Relaxed crystal structures

Sc2ZrS4 (Cmmm), relaxed in PBEsol:
{"group": "Cmmm", "cell": {"a": 7.321, "b": 10.125, "c": 3.595}, "sites": [["Zr", "2a", 0, 0, 0], ["Sc", "4f", 0.25, 0.25, 0.5], ["S", "4i", 0, 0.2575, 0], ["S", "4h", 0.2521, 0, 0.5]]}
